Relaxed structures from a DFT study of the Si vacancy at the C core of the basal 30° Shockley partial in SiC (P63mc)

They can include metastable forms and reference structures, such as a clean host or a free molecule. Learned potentials proposed many of the starting structures, and made any amorphous part.

The defect in the dipole's cell (C448Si447, charge -2), relaxed in r2SCAN:
895
Lattice="19.1785 -20.1684 -0.681 18.2296 20.1684 0.7312 0 0 12.3107" pbc="T T T"
Si 20.814 -2.199 0.128
C 15.394 -0.327 0.075
C 17.27 -17.957 0.196
Si 20.846 -17.336 0.204
C 20.896 -5.353 0.239
Si 19.102 -4.728 0.223
C 19.051 -2.833 0.151
C 24.431 -2.8 0.184
Si 15.48 -2.214 0.177
Si 26.207 -2.138 0.197
C 15.552 -15.435 0.287
C 20.889 -15.442 0.257
Si 19.118 -14.811 0.264
C 19.141 -12.914 0.293
C 24.499 -12.923 0.324
Si 15.586 -12.288 0.324
Si 20.929 -12.292 0.295
C 15.592 -10.404 0.322
C 20.932 -10.398 0.305
Si 17.369 -9.771 0.3
Si 22.715 -9.764 0.328
C 12.032 -7.895 0.346
C 17.361 -7.879 0.281
C 22.705 -7.86 0.32
Si 15.579 -7.257 0.291
Si 20.918 -7.245 0.283
C 15.559 -5.373 0.26
Si 13.774 -4.748 0.294
Si 24.472 -4.697 0.278
C 13.734 -2.857 0.252
Si 10.198 -2.271 0.266
C 13.806 -12.905 0.362
C 10.257 -10.394 0.421
C 26.288 -10.401 0.392
Si 12.036 -9.773 0.369
Si 10.25 -7.282 0.405
Si 26.284 -7.213 0.396
C 10.246 -5.418 0.401
C 26.28 -5.298 0.361
Si 28.071 -9.77 0.459
C 28.066 -7.853 0.482
Si 8.476 -4.774 0.485
Si 29.895 -4.699 0.546
C 8.471 -2.91 0.521
C 31.673 -5.349 0.6
C 29.939 -2.801 0.605
Si 5.008 -2.219 0.649
C 3.218 -2.846 0.668
Si 31.754 -2.192 0.692
C 5.075 -0.331 0.76
C 31.879 -0.297 0.839
Si 3.34 0.309 0.782
Si 35.423 0.321 0.842
Si 30.143 0.344 0.911
C 3.429 2.201 0.889
C 30.202 2.242 1.026
Si 7.11 2.745 0.996
Si 33.742 2.845 0.964
C 7.083 4.689 1.022
Si 5.315 5.332 0.98
C 8.873 2.253 1.138
Si 28.48 2.971 1.142
Si 10.687 5.291 1.144
Si 32.019 5.374 1.069
C 10.691 7.217 1.138
Si 7.113 7.855 1.052
C 28.49 4.826 1.162
Si 26.71 5.42 1.239
C 26.708 7.295 1.229
Si 12.469 7.851 1.215
Si 28.488 7.905 1.169
C 12.465 9.756 1.223
Si 24.926 10.4 1.223
C 24.928 12.276 1.216
C 24.998 2.252 1.314
C 12.496 4.687 1.27
C 23.182 4.752 1.321
Si 16.073 5.349 1.331
Si 21.403 5.372 1.342
C 16.052 7.247 1.288
C 21.384 7.263 1.309
Si 17.826 7.876 1.306
Si 23.153 7.897 1.283
C 17.818 9.765 1.294
C 23.149 9.774 1.263
Si 14.248 10.39 1.266
Si 19.597 10.4 1.292
C 14.253 12.292 1.285
C 19.603 12.292 1.299
Si 12.472 12.923 1.252
Si 17.829 12.916 1.309
Si 23.159 12.909 1.267
C 17.853 14.805 1.341
C 23.172 14.783 1.299
Si 16.083 15.439 1.341
Si 21.414 15.434 1.336
Si 25.072 0.352 1.436
C 14.34 2.194 1.422
C 19.707 2.216 1.426
Si 12.512 2.783 1.362
Si 17.915 2.837 1.425
Si 23.223 2.865 1.37
C 17.866 4.727 1.359
C 16.131 17.334 1.403
Si 17.925 17.965 1.42
C 23.342 -0.297 1.524
Si 19.804 0.321 1.53
C 18 19.859 1.501
C 18.059 -0.321 1.567
Si 14.426 0.302 1.579
C 19.93 -17.958 1.728
Si 18.171 -17.329 1.744
C 16.39 -2.844 1.717
C 21.729 -2.822 1.691
Si 18.144 -2.209 1.676
Si 23.499 -2.182 1.687
C 12.63 -0.342 1.66
C 18.215 -15.439 1.797
Si 16.449 -14.806 1.825
Si 21.796 -14.815 1.806
C 21.817 -12.913 1.835
Si 18.253 -12.29 1.835
C 18.26 -10.401 1.839
Si 20.039 -9.768 1.839
C 14.692 -7.879 1.839
C 20.03 -7.871 1.824
Si 18.246 -7.252 1.812
C 12.887 -5.373 1.849
C 18.223 -5.364 1.773
C 23.581 -5.334 1.819
Si 16.436 -4.736 1.781
Si 21.78 -4.718 1.772
C 27.206 -2.721 1.817
Si 12.802 -2.22 1.775
C 16.471 -12.913 1.854
Si 12.924 -12.274 1.91
Si 23.608 -12.295 1.858
C 12.927 -10.399 1.901
C 23.609 -10.394 1.875
Si 14.701 -9.769 1.862
Si 25.395 -9.761 1.921
C 25.387 -7.846 1.925
Si 12.908 -7.258 1.871
Si 23.597 -7.231 1.863
Si 11.101 -4.735 1.914
Si 27.191 -4.655 1.906
C 11.044 -2.807 1.902
Si 9.364 -9.773 1.968
C 9.361 -7.901 1.95
Si 7.588 -7.271 2.013
Si 28.965 -7.224 2.039
C 7.595 -5.404 2.034
C 28.975 -5.316 2.054
Si 5.841 -4.739 2.099
Si 7.664 -2.195 2.091
Si 29.052 -2.16 2.145
Si 32.582 -4.722 2.163
C 5.874 -2.855 2.161
C 32.632 -2.824 2.23
Si 2.352 -2.206 2.218
Si 34.433 -2.2 2.269
C 2.416 -0.312 2.3
Si 0.671 0.319 2.321
Si 6.005 0.301 2.308
Si 27.635 0.549 2.347
C 7.691 -0.369 2.368
C 34.519 -0.305 2.369
Si 32.764 0.329 2.405
Si 4.349 2.823 2.449
C 29.273 -0.293 2.456
C 6.108 2.189 2.482
C 32.845 2.219 2.498
C 4.389 4.721 2.502
Si 31.094 2.861 2.567
C 31.125 4.749 2.614
Si 8.006 5.309 2.577
C 8.008 7.231 2.6
C 27.62 2.368 2.705
Si 9.765 2.762 2.652
C 9.807 4.693 2.68
Si 29.371 5.418 2.692
C 29.377 7.294 2.7
Si 9.794 7.848 2.667
C 9.788 9.76 2.689
Si 25.852 2.917 2.824
C 25.827 4.79 2.796
Si 13.389 5.329 2.808
Si 24.054 5.397 2.843
C 13.375 7.235 2.77
C 24.043 7.28 2.819
Si 15.152 7.866 2.816
Si 20.492 7.885 2.846
Si 25.817 7.904 2.774
C 15.145 9.761 2.811
C 20.486 9.769 2.829
C 25.815 9.774 2.754
Si 11.569 10.393 2.752
Si 16.925 10.395 2.831
Si 22.262 10.403 2.807
C 11.57 12.304 2.777
C 16.932 12.292 2.844
C 22.266 12.287 2.808
Si 15.154 12.916 2.833
Si 20.497 12.917 2.838
C 11.611 2.154 2.913
C 22.357 2.229 2.928
Si 15.234 2.823 2.948
C 15.191 4.716 2.871
C 20.528 4.736 2.893
Si 18.743 5.361 2.89
C 18.721 7.255 2.852
C 15.178 14.809 2.865
C 20.516 14.801 2.87
Si 18.752 15.438 2.889
C 18.793 17.33 2.949
C 26.054 -0.247 2.989
Si 22.444 0.335 3.044
C 17.039 2.207 2.973
Si 20.576 2.847 2.95
C 15.394 -0.332 3.112
C 20.7 -0.311 3.088
Si 17.14 0.311 3.077
C 19.049 -2.834 3.23
Si 15.479 -2.219 3.239
Si 20.812 -2.199 3.208
C 17.269 -17.956 3.274
Si 20.837 -17.332 3.282
C 20.885 -15.439 3.335
Si 19.115 -14.809 3.342
C 15.559 -5.374 3.334
C 20.895 -5.353 3.318
Si 19.102 -4.728 3.301
C 13.733 -2.862 3.304
C 24.448 -2.787 3.26
Si 26.235 -2.118 3.28
Si 11.766 0.27 3.274
C 15.553 -15.434 3.364
C 13.806 -12.904 3.439
C 19.14 -12.912 3.371
C 24.499 -12.919 3.401
Si 15.586 -12.287 3.399
Si 20.927 -12.291 3.373
C 15.592 -10.403 3.396
C 20.932 -10.397 3.383
Si 12.035 -9.771 3.444
Si 17.369 -9.771 3.377
Si 22.715 -9.764 3.406
C 12.032 -7.892 3.422
C 17.36 -7.878 3.356
C 22.705 -7.861 3.398
Si 15.579 -7.258 3.368
Si 20.917 -7.245 3.362
C 26.282 -5.298 3.437
Si 13.774 -4.75 3.365
Si 24.478 -4.69 3.355
C 10.257 -10.392 3.498
C 26.288 -10.399 3.471
Si 28.071 -9.768 3.537
Si 10.25 -7.278 3.47
Si 26.285 -7.212 3.473
C 10.245 -5.411 3.468
C 28.067 -7.852 3.56
Si 8.473 -4.774 3.566
Si 29.894 -4.7 3.629
C 8.469 -2.908 3.624
Si 10.214 -2.294 3.564
C 31.672 -5.349 3.678
C 3.217 -2.844 3.741
C 29.935 -2.802 3.696
Si 5.002 -2.208 3.717
Si 31.749 -2.187 3.777
C 5.044 -0.319 3.824
Si 8.579 0.291 3.836
C 31.859 -0.293 3.935
Si 3.315 0.316 3.853
Si 35.425 0.321 3.92
Si 30.103 0.352 4.006
C 3.418 2.208 3.965
Si 7.038 2.804 4.048
Si 33.742 2.846 4.041
C 8.818 2.164 4.137
C 30.205 2.24 4.11
C 7.082 4.704 4.096
Si 5.303 5.342 4.055
Si 32.02 5.375 4.146
Si 7.113 7.86 4.13
C 10.207 -0.492 4.152
Si 28.475 2.927 4.228
C 28.486 4.801 4.243
Si 10.702 5.317 4.224
C 10.697 7.232 4.223
Si 28.487 7.907 4.246
C 12.507 4.699 4.345
Si 26.712 5.415 4.317
C 26.71 7.293 4.306
Si 12.474 7.858 4.295
C 12.468 9.761 4.301
C 23.15 9.774 4.34
Si 14.249 10.392 4.344
Si 24.926 10.402 4.299
C 24.928 12.279 4.291
Si 12.473 12.924 4.33
Si 23.159 12.914 4.34
C 24.998 2.261 4.388
Si 12.534 2.801 4.429
Si 23.224 2.866 4.445
C 17.865 4.725 4.437
C 23.182 4.753 4.398
Si 16.073 5.348 4.409
Si 21.403 5.373 4.419
C 16.052 7.247 4.366
C 21.384 7.264 4.386
Si 17.826 7.876 4.384
Si 23.153 7.897 4.36
C 17.818 9.766 4.372
Si 19.596 10.4 4.37
C 14.254 12.294 4.363
C 19.603 12.292 4.377
Si 17.829 12.916 4.387
C 17.852 14.805 4.419
C 23.173 14.793 4.369
Si 16.083 15.439 4.419
Si 21.413 15.436 4.411
Si 25.112 0.369 4.496
C 14.362 2.196 4.496
C 19.705 2.215 4.504
Si 17.914 2.835 4.503
C 16.132 17.334 4.481
Si 17.925 17.965 4.499
C 18.041 -0.32 4.644
C 23.363 -0.289 4.584
Si 14.529 0.3 4.647
Si 19.794 0.32 4.608
C 18 19.86 4.58
C 12.843 -0.362 4.723
C 19.93 -17.958 4.808
Si 18.169 -17.33 4.823
Si 21.782 -4.717 4.849
C 16.381 -2.842 4.792
C 21.733 -2.82 4.765
Si 18.138 -2.208 4.753
Si 23.504 -2.174 4.759
C 18.215 -15.439 4.876
Si 16.448 -14.805 4.903
Si 21.793 -14.813 4.884
C 16.47 -12.912 4.931
C 21.817 -12.912 4.912
Si 18.253 -12.29 4.914
Si 23.609 -12.296 4.938
C 18.259 -10.401 4.917
Si 14.707 -9.776 4.94
Si 20.039 -9.769 4.918
C 14.704 -7.894 4.917
C 20.028 -7.871 4.902
Si 12.927 -7.283 4.949
Si 18.244 -7.252 4.89
Si 23.597 -7.231 4.94
C 12.925 -5.418 4.927
C 18.221 -5.364 4.851
C 23.582 -5.334 4.894
Si 16.432 -4.735 4.858
C 27.197 -2.731 4.898
Si 12.865 -2.254 4.854
Si 12.925 -12.274 4.987
C 12.928 -10.398 4.977
C 23.61 -10.395 4.954
Si 9.365 -9.769 5.044
Si 25.395 -9.761 4.999
C 9.364 -7.893 5.026
C 25.388 -7.846 5.002
Si 11.148 -4.83 4.993
Si 27.188 -4.658 4.984
C 11.163 -3.004 4.983
Si 7.587 -7.272 5.09
Si 28.965 -7.225 5.117
C 7.589 -5.404 5.11
C 28.973 -5.32 5.133
Si 5.831 -4.746 5.176
Si 32.584 -4.723 5.24
C 5.844 -2.864 5.24
Si 7.606 -2.232 5.182
Si 29.022 -2.148 5.225
C 32.636 -2.827 5.306
Si 2.357 -2.205 5.298
Si 34.435 -2.201 5.346
C 7.617 -0.345 5.316
C 2.423 -0.312 5.387
C 34.526 -0.306 5.445
Si 0.672 0.318 5.405
Si 5.928 0.303 5.384
C 29.161 -0.262 5.517
Si 32.775 0.331 5.474
Si 4.337 2.829 5.526
C 6.099 2.193 5.551
C 32.848 2.221 5.576
Si 31.097 2.863 5.641
C 4.388 4.723 5.579
Si 9.793 2.744 5.711
C 9.803 4.664 5.729
C 31.127 4.751 5.691
Si 8.006 5.309 5.654
C 8.01 7.227 5.676
Si 9.795 7.853 5.747
C 27.591 2.372 5.778
Si 29.372 5.42 5.761
C 13.377 7.235 5.85
C 29.378 7.295 5.774
C 9.787 9.762 5.768
C 25.816 9.776 5.83
Si 11.569 10.394 5.83
C 10.246 -0.513 5.889
Si 25.837 2.928 5.898
C 25.822 4.796 5.876
Si 13.392 5.328 5.89
Si 24.051 5.4 5.921
C 18.722 7.255 5.929
C 24.042 7.283 5.896
Si 15.153 7.866 5.894
Si 20.493 7.885 5.923
Si 25.818 7.905 5.85
C 15.145 9.761 5.889
C 20.486 9.77 5.907
Si 16.925 10.395 5.909
Si 22.263 10.405 5.884
C 11.569 12.303 5.855
C 16.932 12.292 5.921
C 22.268 12.291 5.884
Si 15.154 12.916 5.911
Si 20.497 12.918 5.915
C 15.179 14.808 5.943
C 20.517 14.802 5.947
C 25.947 -0.285 6.046
C 11.643 2.159 5.961
C 22.361 2.229 6.005
Si 15.236 2.823 6.03
Si 20.578 2.847 6.027
C 15.193 4.716 5.953
C 20.529 4.735 5.97
Si 18.744 5.36 5.968
Si 18.752 15.438 5.967
C 18.796 17.331 6.027
Si 22.456 0.335 6.111
Si 27.589 0.553 6.142
C 17.04 2.207 6.055
C 15.402 -0.329 6.223
C 20.707 -0.311 6.16
Si 11.87 0.266 6.18
Si 17.145 0.312 6.176
C 19.051 -2.833 6.304
C 24.431 -2.8 6.339
Si 15.489 -2.218 6.33
Si 20.814 -2.199 6.283
C 17.269 -17.956 6.353
Si 20.841 -17.335 6.362
C 15.552 -15.435 6.442
C 20.888 -15.442 6.413
Si 19.117 -14.81 6.42
C 19.141 -12.913 6.448
C 17.362 -7.88 6.436
Si 15.581 -7.26 6.446
Si 20.918 -7.245 6.439
C 15.563 -5.377 6.415
C 20.896 -5.353 6.394
Si 13.779 -4.755 6.448
Si 19.102 -4.728 6.378
Si 24.472 -4.697 6.434
C 13.745 -2.866 6.402
Si 26.207 -2.137 6.352
C 13.806 -12.905 6.516
C 24.503 -12.927 6.479
Si 15.586 -12.288 6.479
Si 20.928 -12.292 6.452
C 15.593 -10.405 6.476
C 20.932 -10.398 6.461
C 26.288 -10.402 6.549
Si 12.036 -9.774 6.524
Si 17.369 -9.772 6.456
Si 22.715 -9.765 6.484
C 12.033 -7.896 6.5
C 22.705 -7.861 6.475
C 26.28 -5.298 6.516
Si 10.248 -2.32 6.462
C 10.257 -10.394 6.574
Si 28.071 -9.768 6.616
C 28.066 -7.853 6.638
Si 10.251 -7.286 6.557
Si 26.284 -7.212 6.552
C 10.248 -5.421 6.553
Si 8.478 -4.78 6.636
Si 29.895 -4.699 6.702
C 8.487 -2.909 6.672
C 31.673 -5.349 6.755
C 3.22 -2.844 6.823
C 29.939 -2.801 6.761
Si 5.005 -2.216 6.808
Si 31.754 -2.192 6.848
Si 8.665 0.246 6.758
C 5.072 -0.326 6.922
Si 3.33 0.311 6.947
C 31.879 -0.297 6.995
Si 35.421 0.321 6.999
C 3.425 2.203 7.046
Si 30.143 0.344 7.067
Si 7.057 2.779 7.12
Si 33.741 2.845 7.12
Si 5.309 5.332 7.134
C 8.856 2.117 7.174
C 30.202 2.242 7.181
C 7.093 4.685 7.17
Si 32.018 5.374 7.224
Si 7.115 7.856 7.209
Si 28.48 2.971 7.297
C 28.49 4.826 7.317
Si 10.695 5.293 7.301
C 10.692 7.215 7.296
Si 28.488 7.904 7.323
C 12.501 4.688 7.423
Si 26.71 5.42 7.394
C 16.054 7.248 7.444
C 26.708 7.295 7.383
Si 12.472 7.852 7.372
Si 23.153 7.897 7.438
C 12.465 9.756 7.378
C 17.818 9.766 7.449
C 23.149 9.774 7.418
Si 14.248 10.39 7.422
Si 19.597 10.4 7.447
Si 24.926 10.4 7.376
C 14.253 12.292 7.441
C 24.928 12.276 7.367
Si 12.472 12.923 7.408
Si 23.16 12.913 7.419
C 23.174 14.792 7.45
C 24.998 2.252 7.47
Si 12.524 2.786 7.512
Si 23.223 2.864 7.525
C 17.867 4.727 7.515
C 23.182 4.752 7.476
Si 16.075 5.35 7.487
Si 21.403 5.372 7.497
C 21.384 7.263 7.464
Si 17.827 7.876 7.462
C 19.603 12.292 7.454
Si 17.829 12.916 7.465
C 17.852 14.805 7.496
Si 16.082 15.439 7.497
Si 21.413 15.435 7.491
Si 25.072 0.352 7.591
C 14.348 2.191 7.576
C 19.709 2.216 7.581
Si 17.917 2.837 7.581
C 16.13 17.334 7.559
Si 17.924 17.965 7.577
C 18.062 -0.321 7.721
C 23.342 -0.297 7.679
Si 14.46 0.297 7.736
Si 19.806 0.321 7.685
C 17.996 19.86 7.66
C 21.728 -2.822 7.846
Si 18.147 -2.209 7.831
Si 23.499 -2.182 7.842
C 12.688 -0.357 7.809
C 19.933 -17.959 7.886
Si 18.172 -17.33 7.901
C 18.225 -5.365 7.929
Si 16.438 -4.738 7.936
Si 21.78 -4.718 7.928
C 16.394 -2.846 7.872
Si 12.83 -2.239 7.933
C 18.216 -15.44 7.953
Si 16.449 -14.806 7.981
Si 21.8 -14.821 7.962
C 16.471 -12.914 8.009
C 21.82 -12.918 7.989
Si 18.254 -12.291 7.991
Si 23.611 -12.3 8.016
C 18.26 -10.402 7.994
C 23.61 -10.398 8.03
Si 14.703 -9.772 8.017
Si 20.04 -9.769 7.996
C 14.697 -7.884 7.994
C 20.03 -7.872 7.979
Si 12.914 -7.268 8.027
Si 18.247 -7.253 7.968
Si 23.597 -7.232 8.019
C 12.899 -5.388 8.005
C 23.581 -5.334 7.975
C 27.206 -2.721 7.972
Si 12.924 -12.276 8.065
C 12.928 -10.401 8.055
Si 9.364 -9.776 8.122
Si 25.395 -9.763 8.077
C 9.362 -7.906 8.103
C 25.387 -7.847 8.08
Si 11.116 -4.77 8.072
Si 27.191 -4.655 8.061
C 11.082 -2.862 8.055
Si 7.588 -7.278 8.165
Si 28.965 -7.224 8.195
C 7.597 -5.412 8.184
C 28.975 -5.316 8.21
Si 5.842 -4.747 8.256
Si 32.582 -4.722 8.318
C 5.878 -2.86 8.318
Si 7.674 -2.252 8.265
Si 29.051 -2.159 8.301
C 7.841 -0.37 8.343
C 32.631 -2.824 8.386
Si 2.353 -2.206 8.376
Si 34.433 -2.201 8.425
C 2.417 -0.313 8.46
C 34.518 -0.306 8.526
Si 0.671 0.318 8.48
Si 6.046 0.274 8.46
Si 27.635 0.549 8.503
C 29.273 -0.293 8.611
Si 32.763 0.329 8.561
C 6.135 2.169 8.627
Si 4.359 2.81 8.605
C 32.844 2.219 8.654
Si 31.093 2.861 8.722
C 4.399 4.71 8.657
Si 8.005 5.297 8.738
Si 9.78 2.709 8.813
C 9.795 4.64 8.804
C 31.125 4.749 8.769
Si 29.371 5.418 8.848
C 8.01 7.219 8.754
Si 9.794 7.844 8.824
C 9.787 9.757 8.844
C 27.62 2.368 8.86
C 13.376 7.232 8.925
C 29.377 7.293 8.855
Si 25.817 7.903 8.929
C 25.815 9.773 8.908
Si 11.568 10.391 8.908
C 11.569 12.302 8.932
C 11.621 2.133 9.049
Si 25.851 2.917 8.979
C 15.192 4.715 9.026
C 20.528 4.736 9.048
C 25.827 4.79 8.951
Si 13.39 5.327 8.966
Si 18.744 5.361 9.046
Si 24.054 5.396 8.998
C 18.721 7.255 9.007
C 24.043 7.28 8.974
Si 15.152 7.865 8.972
Si 20.493 7.885 9.001
C 15.144 9.76 8.966
C 20.486 9.769 8.984
Si 16.925 10.394 8.986
Si 22.262 10.403 8.961
C 16.932 12.291 8.999
C 22.267 12.288 8.961
Si 15.153 12.916 8.989
Si 20.497 12.917 8.993
C 15.178 14.808 9.02
C 20.516 14.801 9.024
Si 18.752 15.438 9.045
C 26.053 -0.247 9.145
C 17.041 2.207 9.128
C 22.357 2.229 9.084
Si 15.237 2.824 9.106
Si 20.576 2.847 9.106
C 18.794 17.33 9.104
C 20.7 -0.311 9.244
Si 17.151 0.311 9.235
Si 22.444 0.335 9.199
C 15.413 -0.332 9.271
C 17.27 -17.957 9.429
Si 20.85 -17.338 9.439
C 19.049 -2.833 9.386
C 24.447 -2.787 9.415
Si 15.488 -2.22 9.398
Si 20.812 -2.199 9.364
Si 26.235 -2.118 9.436
Si 11.82 0.244 9.394
C 15.553 -15.435 9.519
C 20.891 -15.444 9.49
Si 19.12 -14.812 9.497
C 19.142 -12.915 9.526
Si 20.93 -12.294 9.529
C 20.932 -10.4 9.538
Si 17.369 -9.773 9.533
C 17.362 -7.88 9.512
Si 15.582 -7.26 9.524
Si 20.917 -7.245 9.517
C 15.563 -5.377 9.49
C 20.895 -5.354 9.474
Si 13.779 -4.756 9.524
Si 19.102 -4.728 9.457
Si 24.478 -4.69 9.511
C 13.744 -2.868 9.465
C 13.807 -12.905 9.594
C 24.502 -12.929 9.557
Si 15.586 -12.289 9.555
C 15.593 -10.406 9.551
C 26.288 -10.404 9.626
Si 12.038 -9.777 9.6
Si 22.715 -9.766 9.562
C 12.036 -7.9 9.578
C 22.705 -7.862 9.553
Si 10.254 -7.294 9.627
Si 26.285 -7.213 9.628
C 10.253 -5.436 9.623
C 26.282 -5.299 9.592
C 10.257 -10.394 9.654
Si 28.071 -9.771 9.693
C 28.066 -7.854 9.715
Si 8.481 -4.802 9.72
Si 10.24 -2.352 9.685
C 31.672 -5.35 9.833
Si 29.894 -4.7 9.784
C 8.489 -2.954 9.77
C 3.221 -2.845 9.894
C 29.935 -2.803 9.851
Si 5.011 -2.215 9.883
Si 31.749 -2.187 9.932
C 5.084 -0.328 9.97
Si 8.621 0.218 10.042
Si 3.345 0.308 10.005
C 31.859 -0.293 10.091
Si 35.425 0.321 10.076
C 3.437 2.2 10.123
C 10.279 -0.551 10.182
Si 30.102 0.352 10.162
Si 7.061 2.771 10.218
Si 33.742 2.845 10.197
Si 5.313 5.328 10.215
C 8.832 2.108 10.283
C 30.204 2.24 10.265
C 7.091 4.682 10.253
Si 32.02 5.374 10.301
Si 7.115 7.852 10.288
Si 28.475 2.927 10.384
C 28.486 4.801 10.398
Si 10.691 5.282 10.381
C 10.691 7.211 10.369
Si 12.469 7.848 10.448
Si 28.487 7.906 10.402
C 24.929 12.276 10.446
C 24.998 2.261 10.544
C 12.503 4.687 10.494
Si 26.712 5.415 10.472
C 16.052 7.246 10.522
C 21.384 7.264 10.542
C 26.709 7.292 10.461
Si 17.826 7.876 10.54
Si 23.153 7.897 10.515
C 12.465 9.754 10.456
C 17.818 9.765 10.527
C 23.149 9.774 10.495
Si 14.247 10.389 10.499
Si 19.597 10.4 10.525
Si 24.927 10.4 10.454
C 14.253 12.292 10.518
C 19.603 12.291 10.532
Si 12.472 12.922 10.486
Si 17.829 12.916 10.543
Si 23.16 12.909 10.495
C 23.173 14.784 10.522
C 14.361 2.196 10.649
Si 12.526 2.79 10.588
Si 23.224 2.866 10.601
C 17.865 4.725 10.593
C 23.182 4.753 10.553
Si 16.072 5.347 10.565
Si 21.403 5.373 10.574
C 17.853 14.804 10.574
Si 16.083 15.439 10.574
Si 21.415 15.435 10.567
C 16.132 17.334 10.636
C 23.363 -0.289 10.74
Si 25.112 0.369 10.652
C 19.705 2.215 10.66
Si 17.913 2.835 10.66
Si 17.926 17.964 10.654
C 18.001 19.859 10.736
C 18.042 -0.319 10.804
Si 14.539 0.302 10.803
Si 19.795 0.32 10.766
C 21.733 -2.82 10.921
Si 18.138 -2.208 10.911
Si 23.504 -2.174 10.915
C 12.861 -0.356 10.871
C 19.935 -17.961 10.962
Si 18.173 -17.332 10.977
C 18.217 -15.44 11.03
Si 21.802 -14.821 11.04
Si 18.244 -7.252 11.046
C 18.221 -5.364 11.007
C 23.582 -5.334 11.049
Si 16.432 -4.735 11.016
Si 21.782 -4.717 11.004
C 16.381 -2.841 10.953
Si 12.857 -2.251 11.01
Si 16.449 -14.807 11.059
C 16.471 -12.913 11.087
C 21.82 -12.917 11.067
Si 12.925 -12.275 11.143
Si 18.254 -12.291 11.069
Si 23.61 -12.299 11.094
C 12.929 -10.4 11.134
C 18.259 -10.402 11.072
C 23.61 -10.396 11.107
Si 14.707 -9.777 11.095
Si 20.039 -9.769 11.073
C 14.707 -7.896 11.072
C 20.029 -7.872 11.057
Si 12.93 -7.286 11.105
Si 23.598 -7.232 11.094
C 12.93 -5.425 11.084
Si 27.188 -4.658 11.139
C 11.165 -3.027 11.132
C 27.197 -2.731 11.053
Si 9.365 -9.771 11.201
Si 25.395 -9.763 11.154
C 9.365 -7.897 11.184
C 25.388 -7.846 11.157
Si 7.588 -7.276 11.248
Si 11.15 -4.842 11.151
Si 28.965 -7.226 11.272
C 7.59 -5.414 11.268
C 28.973 -5.32 11.288
Si 5.827 -4.76 11.334
Si 7.604 -2.257 11.321
C 7.619 -0.472 11.341
Si 32.584 -4.723 11.395
C 5.835 -2.895 11.397
Si 29.022 -2.148 11.38
C 32.636 -2.827 11.461
Si 2.361 -2.208 11.452
Si 34.435 -2.201 11.501
C 2.435 -0.314 11.534
C 34.526 -0.306 11.6
Si 0.681 0.316 11.555
Si 6.024 0.272 11.565
Si 32.775 0.33 11.629
C 29.161 -0.263 11.672
C 6.135 2.169 11.72
C 32.848 2.22 11.731
Si 4.369 2.81 11.689
C 4.396 4.712 11.736
C 10.319 -0.585 11.769
Si 31.098 2.863 11.796
C 31.127 4.751 11.846
Si 8.009 5.29 11.822
C 8.009 7.22 11.832
C 27.591 2.372 11.933
Si 9.765 2.66 11.935
C 9.799 4.64 11.883
Si 29.372 5.42 11.917
C 29.378 7.295 11.929
Si 9.792 7.843 11.899
C 9.787 9.757 11.921
C 25.822 4.796 12.031
Si 13.385 5.322 12.046
C 13.374 7.23 12.003
Si 15.15 7.863 12.049
Si 25.817 7.904 12.006
C 15.143 9.759 12.044
C 25.816 9.775 11.986
Si 11.568 10.391 11.985
Si 22.263 10.403 12.04
C 11.569 12.302 12.01
C 22.268 12.289 12.04
C 11.64 2.159 12.12
Si 25.837 2.928 12.054
C 15.189 4.715 12.108
C 20.529 4.735 12.125
Si 18.744 5.36 12.123
Si 24.05 5.4 12.076
C 18.721 7.255 12.085
C 24.042 7.282 12.052
Si 20.493 7.885 12.079
C 20.486 9.769 12.062
Si 16.925 10.394 12.064
C 16.932 12.291 12.077
Si 15.154 12.915 12.066
Si 20.498 12.917 12.071
C 15.179 14.807 12.098
C 20.519 14.801 12.102
Si 18.754 15.438 12.122
C 25.947 -0.285 12.201
C 17.036 2.208 12.211
C 22.361 2.229 12.161
Si 15.23 2.823 12.186
Si 20.577 2.847 12.183
C 18.798 17.331 12.181
C 20.708 -0.311 12.317
Si 11.824 0.279 12.309
Si 17.14 0.312 12.335
Si 22.456 0.335 12.267
Si 27.589 0.553 12.297
